Relaxed point defects in Cs2Ba4CuZn4Ge5Si24 (I-4)

Each is one defect in a periodic cell, named by the atoms that it adds and removes. Nearby atoms may have rearranged, and its site needn't be the most stable one. Unless it was free, the lattice is the bulk crystal's, which may come from another functional.

One Cs vacancy (Ba8Cs3Cu2Ge10Si48Zn8), relaxed in r2SCAN:
79
Lattice="-10.6959 0 0 -10.6959 -10.6959 0 -21.3919 0 15.1737" pbc="T T T"
Cs -16.044 -5.348 0.014
Ge -10.696 0 0.009
Si -16.059 -9.45 0.092
Si -5.333 -1.246 0.092
Si -12.72 -7.404 0.89
Zn -8.606 -7.372 0.876
Zn -12.786 -3.324 0.876
Si -8.672 -3.292 0.89
Ge -21.374 -8.614 1.468
Ge -10.713 -2.082 1.468
Ba -18.666 -10.69 1.862
Ba -2.726 -0.006 1.862
Si -16.049 -8.713 2.431
Si -16.039 -1.983 2.431
Si -18.04 -7.438 2.927
Si -14.022 -7.431 2.907
Si -14.048 -3.258 2.927
Si -7.37 -3.265 2.907
Si -21.415 -9.469 3.751
Si -17.271 -5.371 3.836
Si -14.817 -5.325 3.836
Si -10.673 -1.227 3.751
Cu -5.348 0 3.793
Si -23.482 -8.7 4.66
Si -19.309 -8.674 4.68
Si -12.779 -2.022 4.68
Si -8.606 -1.996 4.66
Si -24.757 -10.691 5.156
Si -7.331 -0.005 5.156
Ba -26.734 -8.074 5.725
Ba -16.05 -2.622 5.725
Ge -24.658 -5.365 6.118
Ge -18.126 -5.33 6.118
Zn -23.416 -7.438 6.711
Si -19.336 -7.372 6.697
Si -23.448 -3.324 6.697
Zn -19.368 -3.258 6.711
Si -25.494 -10.681 7.495
Si -17.29 -0.015 7.495
Ge -16.044 -5.348 7.578
Cs -10.696 0 7.573
Si -21.377 -6.592 7.675
Si -21.406 -4.104 7.675
Zn -28.835 -8.665 8.452
Si -24.716 -8.636 8.474
Si -18.068 -2.06 8.474
Zn -13.948 -2.031 8.452
Ge -26.758 -7.419 9.048
Ge -26.722 -3.277 9.048
Ba -18.77 -5.351 9.433
Ba -24.013 -5.345 9.433
Si -32.078 -7.323 10.018
Si -21.402 -3.373 10.018
Si -30.093 -8.603 10.514
Si -23.405 -8.609 10.489
Si -23.386 -2.093 10.514
Si -19.379 -2.087 10.489
Si -26.717 -6.573 11.335
Si -26.763 -4.123 11.335
Si -30.863 -10.673 11.425
Cu -21.392 -5.348 11.38
Si -22.616 -0.023 11.425
Cs -16.044 0 11.38
Si -24.647 -7.342 12.246
Si -28.832 -3.353 12.246
Si -28.827 -7.361 12.271
Si -24.653 -3.335 12.271
Si -23.367 -5.358 12.743
Si -30.113 -5.338 12.743
Ba -32.091 -7.969 13.328
Ba -32.084 -2.727 13.328
Ge -34.159 -10.678 13.713
Ge -30.017 -0.018 13.713
Si -39.496 -8.672 14.287
Zn -35.405 -8.601 14.308
Zn -28.77 -2.095 14.308
Si -24.68 -2.024 14.287
Si -33.332 -5.363 15.085
Si -30.844 -5.333 15.085

One Ba vacancy (Ba7Cs4Cu2Ge10Si48Zn8), relaxed in r2SCAN:
79
Lattice="-10.6959 0 0 -10.6959 -10.6959 0 -21.3919 0 15.1737" pbc="T T T"
Si -16.063 -9.457 0.085
Si -5.325 -1.259 0.086
Zn -12.787 -3.33 0.849
Si -12.703 -7.411 0.878
Zn -8.615 -7.367 0.853
Si -8.684 -3.288 0.87
Ge -21.377 -8.67 1.434
Ge -10.716 -2.105 1.429
Ba -7.981 -0.016 1.828
Ba -2.706 -0.021 1.835
Si -16.054 -8.728 2.421
Si -16.036 -1.988 2.428
Si -18.042 -7.445 2.918
Si -14.025 -7.444 2.891
Si -14.048 -3.263 2.932
Si -7.369 -3.278 2.895
Si -21.412 -9.481 3.735
Si -10.672 -1.236 3.73
Si -17.268 -5.379 3.84
Cs -10.698 -5.352 3.768
Si -14.815 -5.332 3.839
Cu -5.348 -0.006 3.783
Si -23.478 -8.708 4.654
Si -19.306 -8.687 4.679
Si -12.776 -2.019 4.685
Si -8.608 -2.003 4.657
Si -24.764 -10.692 5.146
Si -7.324 -0.017 5.145
Ba -26.734 -8.082 5.728
Ba -16.05 -2.627 5.734
Ge -24.66 -5.37 6.128
Ge -18.118 -5.337 6.129
Zn -23.411 -7.445 6.721
Si -19.335 -7.377 6.703
Si -23.445 -3.328 6.708
Zn -19.367 -3.259 6.729
Si -25.49 -10.686 7.489
Si -17.29 -0.022 7.49
Ge -26.736 -5.354 7.588
Cs -21.393 -0.015 7.59
Si -21.373 -6.585 7.696
Si -21.408 -4.094 7.723
Zn -28.837 -8.674 8.459
Si -24.711 -8.641 8.475
Si -18.069 -2.059 8.49
Zn -24.64 -2.025 8.469
Ge -26.757 -7.426 9.049
Ge -26.719 -3.28 9.051
Ba -24.015 -5.341 9.464
Ba -18.765 -5.348 9.462
Si -32.078 -7.344 10.03
Si -21.396 -3.363 10.094
Si -34.105 -8.633 10.499
Si -30.09 -8.619 10.523
Si -23.383 -2.103 10.53
Si -19.375 -2.094 10.518
Si -26.718 -6.578 11.337
Si -26.755 -4.12 11.346
Si -30.867 -10.692 11.433
Cu -32.088 -5.343 11.405
Cs -26.735 -0.013 11.393
Si -22.602 -0.05 11.436
Si -24.646 -7.346 12.243
Si -28.837 -3.347 12.242
Si -28.836 -7.353 12.272
Si -24.627 -3.335 12.271
Si -30.126 -5.299 12.737
Si -23.361 -5.343 12.741
Ba -32.089 -7.998 13.321
Ge -30.027 -0.062 13.695
Ge -23.448 -0.022 13.702
Si -28.811 -8.694 14.266
Zn -35.395 -8.628 14.29
Zn -28.784 -2.113 14.296
Si -24.667 -2.039 14.284
Si -33.324 -5.351 15.048
Si -30.868 -5.3 15.039
Ge -32.084 -0.095 15.118
Cs -26.737 -5.343 15.167

One Cu vacancy (Ba8Cs4CuGe10Si48Zn8, net moment 1.7 μB), relaxed in r2SCAN:
79
Lattice="-10.6959 0 0 -10.6959 -10.6959 0 -21.3919 0 15.1737" pbc="T T T"
Si -16.058 -9.449 0.089
Cs -16.044 -5.348 0.111
Si -5.334 -1.247 0.089
Zn -19.307 -7.394 0.879
Si -12.726 -7.428 0.89
Zn -12.781 -3.302 0.879
Si -8.666 -3.268 0.89
Ge -10.685 -8.636 1.445
Ge -10.707 -2.06 1.445
Ba -18.657 -10.691 1.856
Ba -2.735 -0.005 1.856
Si -16.051 -8.734 2.434
Si -16.037 -1.962 2.434
Si -18.031 -7.445 2.928
Si -14.039 -7.44 2.907
Si -18.049 -3.256 2.907
Si -14.057 -3.251 2.928
Si -21.415 -9.471 3.741
Si -10.672 -1.225 3.741
Si -17.269 -5.371 3.846
Si -14.819 -5.324 3.846
Cs -10.696 -5.348 3.793
Cu -5.348 0 3.793
Si -23.489 -8.709 4.659
Si -19.3 -8.691 4.68
Si -12.788 -2.005 4.68
Si -8.599 -1.987 4.659
Si -24.778 -10.689 5.153
Si -7.31 -0.007 5.153
Ba -26.735 -8.083 5.73
Ba -16.049 -2.613 5.73
Ge -24.68 -5.359 6.142
Ge -18.103 -5.337 6.142
Zn -23.437 -7.433 6.708
Si -19.312 -7.378 6.697
Zn -19.346 -3.263 6.708
Si -12.776 -3.318 6.697
Si -25.492 -10.682 7.498
Si -17.291 -0.014 7.498
Cs -10.696 0 7.476
Si -21.376 -6.605 7.61
Ge -26.74 -5.348 7.612
Si -21.407 -4.091 7.61
Zn -28.817 -8.662 8.453
Si -24.719 -8.626 8.459
Si -18.065 -2.07 8.459
Zn -13.966 -2.034 8.453
Ge -26.754 -7.405 9.046
Ge -26.726 -3.291 9.046
Ba -18.903 -5.356 9.53
Ba -23.881 -5.34 9.53
Si -32.073 -7.604 9.787
Si -21.407 -3.092 9.787
Si -30.069 -8.627 10.51
Si -23.407 -8.648 10.46
Si -23.411 -2.069 10.51
Si -19.376 -2.048 10.46
Si -26.712 -6.57 11.32
Si -26.768 -4.126 11.32
Si -30.866 -10.668 11.44
Si -22.614 -0.028 11.44
Cs -16.044 0 11.38
Si -28.788 -7.364 12.3
Si -24.671 -7.367 12.25
Si -28.809 -3.329 12.25
Si -24.692 -3.332 12.3
Si -34.344 -5.363 12.974
Si -29.832 -5.333 12.974
Ba -32.096 -7.837 13.23
Ba -32.08 -2.859 13.23
Ge -34.144 -10.682 13.714
Ge -30.031 -0.014 13.714
Si -39.506 -8.675 14.301
Zn -35.402 -8.618 14.308
Zn -28.774 -2.078 14.308
Si -24.67 -2.021 14.301
Ge -21.392 0 15.148
Si -33.345 -5.363 15.151
Si -30.83 -5.332 15.151

One Zn vacancy (Ba8Cs4Cu2Ge10Si48Zn7, net moment 0.4 μB), relaxed in r2SCAN:
79
Lattice="-10.6959 0 0 -10.6959 -10.6959 0 -21.3919 0 15.1737" pbc="T T T"
Ge -10.692 -10.659 0.019
Cs -16.081 -5.373 0.031
Si -16.041 -9.497 0.076
Si -5.339 -1.279 0.096
Si -12.695 -7.407 0.909
Zn -12.792 -3.304 0.878
Si -8.696 -3.3 0.905
Ge -21.255 -8.514 1.459
Ge -10.716 -2.054 1.473
Ba -13.436 -10.682 1.866
Ba -18.676 -10.625 1.854
Si -16.08 -8.691 2.444
Si -16.048 -1.964 2.434
Si -14.038 -7.415 2.899
Si -7.359 -3.255 2.905
Si -14.058 -3.24 2.931
Si -18.045 -7.458 2.991
Si -21.414 -9.444 3.739
Cu -16.057 -10.687 3.787
Si -17.282 -5.388 3.847
Cs -21.386 -5.336 3.818
Si -14.829 -5.313 3.84
Si -10.679 -1.202 3.756
Si -23.491 -8.687 4.655
Si -19.311 -8.69 4.717
Si -12.792 -1.995 4.688
Si -8.608 -1.984 4.661
Si -24.784 -10.669 5.152
Si -7.322 -0.006 5.165
Ba -16.054 -2.602 5.736
Ba -26.727 -8.083 5.779
Ge -24.671 -5.355 6.127
Ge -18.125 -5.328 6.135
Zn -23.42 -7.429 6.718
Si -19.333 -7.376 6.728
Si -23.456 -3.308 6.708
Zn -19.375 -3.251 6.719
Si -25.489 -10.68 7.503
Si -17.287 -0.014 7.507
Cs -21.402 -10.692 7.574
Ge -16.047 -5.34 7.59
Si -21.384 -6.59 7.686
Si -21.407 -4.101 7.68
Zn -28.826 -8.672 8.465
Si -24.703 -8.627 8.47
Si -18.078 -2.065 8.461
Zn -13.95 -2.027 8.451
Ge -16.028 -3.273 9.045
Ge -26.751 -7.415 9.055
Ba -18.778 -5.356 9.44
Ba -24.001 -5.338 9.446
Si -32.083 -7.313 10.032
Si -21.396 -3.395 10.031
Si -30.11 -8.613 10.504
Si -23.407 -8.599 10.497
Si -23.383 -2.099 10.508
Si -19.378 -2.102 10.484
Si -26.71 -6.564 11.34
Si -26.76 -4.122 11.332
Cs -15.984 -0.056 11.262
Si -30.885 -10.69 11.395
Cu -32.087 -5.355 11.408
Si -22.631 -0.019 11.419
Si -28.824 -7.388 12.247
Si -28.831 -3.367 12.245
Si -24.647 -7.334 12.258
Si -24.653 -3.34 12.272
Si -23.372 -5.357 12.752
Si -30.119 -5.344 12.774
Ba -32.041 -7.955 13.346
Ba -32.13 -2.693 13.296
Ge -34.165 -10.669 13.715
Ge -30.042 -0.1 13.67
Si -39.327 -8.915 14.022
Zn -35.388 -8.592 14.312
Zn -28.772 -2.138 14.312
Si -24.679 -2.03 14.291
Si -33.363 -5.356 15.08
Si -30.891 -5.306 15.082

One Ge vacancy (Ba8Cs4Cu2Ge9Si48Zn8), relaxed in r2SCAN:
79
Lattice="-10.6959 0 0 -10.6959 -10.6959 0 -21.3919 0 15.1737" pbc="T T T"
Cs -5.348 -5.348 0
Si -16.053 -9.452 0.108
Si -5.339 -1.244 0.108
Zn -19.268 -7.378 0.85
Si -12.696 -7.378 0.948
Zn -12.82 -3.318 0.85
Si -8.696 -3.318 0.948
Ge -21.37 -8.564 1.502
Ge -10.718 -2.132 1.502
Ba -18.777 -10.681 1.789
Ba -2.615 -0.015 1.789
Si -16.055 -8.751 2.437
Si -16.033 -1.945 2.437
Si -18.031 -7.46 2.931
Si -14.051 -7.449 2.921
Si -18.036 -3.247 2.921
Si -14.057 -3.236 2.931
Si -21.425 -9.456 3.764
Si -17.272 -5.375 3.838
Si -14.816 -5.321 3.838
Si -10.663 -1.24 3.764
Cu -5.348 0 3.775
Cs -21.392 -5.348 3.874
Si -23.5 -8.714 4.672
Si -19.302 -8.688 4.689
Si -12.786 -2.008 4.689
Si -8.588 -1.982 4.672
Si -24.787 -10.69 5.14
Si -7.301 -0.005 5.14
Ba -26.737 -8.084 5.743
Ba -16.046 -2.611 5.743
Ge -24.667 -5.363 6.126
Ge -18.117 -5.333 6.126
Zn -23.419 -7.439 6.722
Si -19.333 -7.376 6.707
Si -23.451 -3.32 6.707
Zn -19.365 -3.257 6.722
Si -25.495 -10.682 7.494
Si -17.288 -0.014 7.494
Ge -16.044 -5.348 7.587
Cs -10.696 0 7.587
Si -21.378 -6.593 7.68
Si -21.406 -4.103 7.68
Zn -28.831 -8.669 8.452
Si -24.712 -8.637 8.467
Si -18.072 -2.059 8.467
Zn -13.953 -2.027 8.452
Ge -26.755 -7.421 9.048
Ge -26.725 -3.275 9.048
Ba -18.78 -5.35 9.431
Ba -24.003 -5.346 9.431
Si -32.082 -7.301 10.033
Si -21.397 -3.395 10.033
Si -30.106 -8.588 10.502
Si -23.4 -8.606 10.484
Si -23.373 -2.108 10.502
Si -19.384 -2.09 10.484
Si -26.713 -6.576 11.336
Si -26.767 -4.12 11.336
Cs -16.044 0 11.3
Si -30.848 -10.663 11.409
Cu -32.088 -5.348 11.399
Si -22.632 -0.033 11.409
Si -24.628 -7.335 12.242
Si -28.852 -3.361 12.242
Si -28.841 -7.34 12.253
Si -24.639 -3.356 12.253
Si -23.337 -5.359 12.737
Si -30.143 -5.337 12.737
Ba -32.103 -8.081 13.385
Ba -32.073 -2.615 13.385
Ge -34.22 -10.674 13.672
Ge -29.956 -0.022 13.672
Si -28.77 -8.696 14.226
Si -24.709 -2 14.226
Zn -35.405 -8.572 14.323
Zn -28.77 -2.124 14.323
Si -33.332 -5.357 15.066
Si -30.844 -5.339 15.066

One Si vacancy (Ba8Cs4Cu2Ge10Si47Zn8, net moment 1.1 μB), relaxed in r2SCAN:
79
Lattice="-10.6959 0 0 -10.6959 -10.6959 0 -21.3919 0 15.1737" pbc="T T T"
Ge -10.677 -10.582 0.064
Si -16.076 -9.458 0.095
Si -5.348 -1.235 0.104
Ge -12.847 -7.362 0.802
Zn -8.439 -7.267 0.817
Zn -12.787 -3.266 0.89
Si -8.676 -3.274 0.904
Ge -10.704 -2.029 1.465
Ba -18.708 -10.641 1.867
Ba -13.354 -10.619 1.855
Si -16.049 -8.711 2.434
Si -16.036 -1.952 2.434
Si -14.049 -7.397 2.91
Si -14.054 -3.232 2.937
Si -7.353 -3.248 2.906
Si -18.038 -7.448 2.959
Cu -16.033 -10.686 3.785
Cs -21.408 -5.376 3.789
Si -17.273 -5.36 3.845
Si -10.663 -1.245 3.793
Si -21.384 -9.554 3.921
Si -14.824 -5.302 3.857
Si -23.453 -8.709 4.667
Si -19.316 -8.695 4.716
Si -12.787 -2.013 4.692
Si -8.584 -2 4.664
Si -24.764 -10.68 5.148
Si -7.306 -0.008 5.153
Ba -26.724 -8.075 5.738
Ba -16.045 -2.605 5.743
Ge -24.672 -5.348 6.137
Ge -18.114 -5.322 6.136
Zn -23.413 -7.419 6.721
Si -19.325 -7.357 6.719
Si -23.456 -3.306 6.718
Zn -19.362 -3.248 6.725
Si -25.489 -10.671 7.495
Si -17.288 -0.004 7.5
Ge -26.742 -5.34 7.597
Cs -21.4 -0.004 7.632
Si -21.374 -6.577 7.68
Si -21.405 -4.091 7.678
Zn -28.831 -8.661 8.462
Si -24.706 -8.624 8.465
Si -18.075 -2.052 8.473
Zn -13.957 -2.017 8.465
Ge -26.754 -7.414 9.053
Ge -26.729 -3.266 9.058
Ba -24.004 -5.328 9.439
Ba -18.782 -5.343 9.448
Si -32.086 -7.301 10.029
Si -21.399 -3.374 10.025
Si -30.103 -8.588 10.518
Si -23.401 -8.6 10.486
Si -23.384 -2.089 10.52
Si -19.386 -2.081 10.491
Si -26.724 -6.561 11.341
Si -26.773 -4.113 11.344
Si -30.866 -10.661 11.42
Cu -21.396 -5.339 11.389
Si -22.614 -0.016 11.425
Cs -16.048 -0.006 11.366
Si -24.647 -7.327 12.233
Si -28.839 -7.35 12.279
Si -28.849 -3.352 12.257
Si -24.659 -3.329 12.282
Si -23.357 -5.343 12.739
Si -30.136 -5.335 12.751
Ba -32.092 -2.704 13.331
Ba -32.119 -7.962 13.373
Ge -30.041 -0.025 13.716
Ge -23.429 0.001 13.723
Zn -35.473 -8.676 14.209
Si -39.5 -8.701 14.262
Zn -28.777 -2.091 14.318
Si -24.686 -2.014 14.302
Si -33.358 -5.302 15.086
Si -30.882 -5.307 15.091
Cs -26.719 -5.25 15.155
